Relaxed surfaces of LaYI4Br2 (C2)

Miller indices refer to the conventional cell with roughly a = 7.8 Å, b = 13.5 Å, c = 7.9 Å, beta = 109.2°. A slab's termination, or an adsorbate's site, needn't be the most stable one. Unless it was free, the lattice is the bulk crystal's, which may come from another functional.

A (001) slab (4 Br, 8 I, 2 La and 2 Y atoms), relaxed in r2SCAN:
16
Lattice="7.598 0 0 -3.799 6.812 0 0 0 26.5757" pbc="T T F"
I -1.399 4.445 7.794
I 2.619 6.728 7.901
Br 2.505 2.607 8.122
La 0.006 2.287 9.664
Y 3.807 4.55 9.669
Br 5.117 2.621 11.23
I -2.605 6.736 11.434
I 1.397 4.462 11.518
I 3.997 4.462 15.058
I 0.401 6.736 15.141
Br 0.277 2.621 15.345
La 5.388 2.287 16.912
Y 1.587 4.55 16.906
Br 2.889 2.607 18.453
I 2.775 6.728 18.674
I -0.805 4.445 18.782
